Relaxed structures from a DFT study of CH3C(CH2)CH2 adsorbed on Al-terminated Al3Ta(110)

They can include metastable forms and reference structures, such as a clean host or a free molecule. Learned potentials proposed many of the starting structures, and made any amorphous part.

A slab (Al66C4H7Ta18), relaxed in rev-vdW-DF2 with the first 48 atoms held:
95
Lattice="10.8783 0 0 -2.7196 12.8247 0 0 0 25" pbc="T T F"
Al 1.36 2.138 6
Al 4.079 2.138 6
Al 6.799 2.138 6
Al 9.518 2.138 6
Al -1.36 6.412 6
Al 1.36 6.412 6
Al 4.079 6.412 6
Al 6.799 6.412 6
Al -1.36 10.687 6
Al 1.36 10.687 6
Al 4.079 10.687 6
Al 6.799 10.687 6
Al 0 0 7.36
Ta 2.72 0 7.36
Al 5.439 0 7.36
Ta 8.159 0 7.36
Ta 0 4.275 7.36
Al 2.72 4.275 7.36
Ta 5.439 4.275 7.36
Al 8.159 4.275 7.36
Al 0 8.55 7.36
Ta 2.72 8.55 7.36
Al 5.439 8.55 7.36
Ta 8.159 8.55 7.36
Al 1.36 2.138 8.72
Al 4.079 2.138 8.72
Al 6.799 2.138 8.72
Al 9.518 2.138 8.72
Al -1.36 6.412 8.72
Al 1.36 6.412 8.72
Al 4.079 6.412 8.72
Al 6.799 6.412 8.72
Al -1.36 10.687 8.72
Al 1.36 10.687 8.72
Al 4.079 10.687 8.72
Al 6.799 10.687 8.72
Ta 0 0 10.079
Al 2.72 0 10.079
Ta 5.439 0 10.079
Al 8.159 0 10.079
Al 0 4.275 10.079
Ta 2.72 4.275 10.079
Al 5.439 4.275 10.079
Ta 8.159 4.275 10.079
Ta 0 8.55 10.079
Al 2.72 8.55 10.079
Ta 5.439 8.55 10.079
Al 8.159 8.55 10.079
Al 1.361 2.14 11.412
Al 4.079 2.135 11.412
Al 6.8 2.135 11.411
Al 9.518 2.142 11.414
Al -1.359 6.407 11.443
Al 1.361 6.408 11.446
Al 4.078 6.416 11.393
Al 6.801 6.417 11.395
Al -1.357 10.68 11.411
Al 1.357 10.68 11.411
Al 4.081 10.692 11.414
Al 6.799 10.692 11.412
Ta 8.159 0.005 12.788
Ta 0.003 4.288 12.764
Ta 5.439 4.273 12.784
Ta 2.729 8.541 12.781
Ta 8.154 8.542 12.782
Ta 0.003 12.818 12.795
Al 0 0.003 13.005
Al 2.716 4.29 12.995
Al 8.164 4.293 12.994
Al 0.001 8.457 13.048
Al 5.441 8.571 12.979
Al 2.722 12.822 13.001
Al 4.077 2.138 14.049
Al 6.807 2.14 14.05
Al 1.351 2.154 14.048
Al 9.53 2.157 14.049
Al 4.099 6.433 14.009
Al 6.784 6.434 14.011
Al -1.36 10.673 14.037
Al 1.362 10.673 14.037
Al 4.082 10.681 14.051
Al 6.806 10.68 14.051
Al 1.392 6.367 14.23
Al 9.489 6.364 14.229
C -1.244 6.155 16.386
C 1.249 6.17 16.384
H 1.282 5.078 16.479
H 9.614 5.063 16.471
C -0.002 6.801 16.613
H -0.916 8.768 16.641
H 0.879 8.782 16.614
H 2.129 6.685 16.782
H 8.747 6.658 16.783
C -0.009 8.254 16.993
H 0.009 8.327 18.095

A slab (Al66C4H7Ta18), relaxed in rev-vdW-DF2 with the first 48 atoms held:
95
Lattice="10.8783 0 0 -2.7196 12.8247 0 0 0 25" pbc="T T F"
Al 1.36 2.138 6
Al 4.079 2.138 6
Al 6.799 2.138 6
Al 9.518 2.138 6
Al -1.36 6.412 6
Al 1.36 6.412 6
Al 4.079 6.412 6
Al 6.799 6.412 6
Al -1.36 10.687 6
Al 1.36 10.687 6
Al 4.079 10.687 6
Al 6.799 10.687 6
Al 0 0 7.36
Ta 2.72 0 7.36
Al 5.439 0 7.36
Ta 8.159 0 7.36
Ta 0 4.275 7.36
Al 2.72 4.275 7.36
Ta 5.439 4.275 7.36
Al 8.159 4.275 7.36
Al 0 8.55 7.36
Ta 2.72 8.55 7.36
Al 5.439 8.55 7.36
Ta 8.159 8.55 7.36
Al 1.36 2.138 8.72
Al 4.079 2.138 8.72
Al 6.799 2.138 8.72
Al 9.518 2.138 8.72
Al -1.36 6.412 8.72
Al 1.36 6.412 8.72
Al 4.079 6.412 8.72
Al 6.799 6.412 8.72
Al -1.36 10.687 8.72
Al 1.36 10.687 8.72
Al 4.079 10.687 8.72
Al 6.799 10.687 8.72
Ta 0 0 10.079
Al 2.72 0 10.079
Ta 5.439 0 10.079
Al 8.159 0 10.079
Al 0 4.275 10.079
Ta 2.72 4.275 10.079
Al 5.439 4.275 10.079
Ta 8.159 4.275 10.079
Ta 0 8.55 10.079
Al 2.72 8.55 10.079
Ta 5.439 8.55 10.079
Al 8.159 8.55 10.079
Al 1.358 2.133 11.412
Al 4.081 2.132 11.413
Al 6.798 2.139 11.411
Al 9.521 2.14 11.413
Al -1.358 6.419 11.414
Al 1.358 6.419 11.415
Al 4.08 6.407 11.41
Al 6.797 6.407 11.412
Al -1.361 10.69 11.446
Al 1.36 10.69 11.443
Al 4.078 10.684 11.394
Al 6.801 10.684 11.393
Ta 8.16 0.002 12.785
Ta -0.001 4.282 12.795
Ta 5.44 4.271 12.788
Ta 2.731 8.555 12.773
Ta 8.148 8.556 12.774
Ta -0.001 12.807 12.776
Al 2.719 4.278 13.005
Al 8.16 4.281 13.002
Al 5.439 8.53 12.978
Al 0 8.631 13.022
Al -2.713 12.802 13.009
Al 2.714 12.799 13.011
Al 1.37 2.125 14.042
Al 4.071 2.123 14.043
Al 6.792 2.135 14.048
Al 9.524 2.137 14.048
Al -1.357 6.433 14.05
Al 1.36 6.433 14.049
Al 4.075 6.421 14.048
Al 6.801 6.42 14.048
Al 4.1 10.665 14.009
Al 6.78 10.665 14.009
Al -1.391 10.713 14.226
Al 1.393 10.709 14.224
H 1.261 9.344 16.39
H -1.299 9.386 16.414
C 1.242 10.441 16.382
C -1.242 10.482 16.381
H 1.9 0.249 16.709
C 0.011 11.078 16.664
H 3.684 0.191 16.829
H 2.145 10.904 16.793
H -2.127 10.983 16.79
C 0.033 12.507 17.114
H -0.044 12.529 18.215
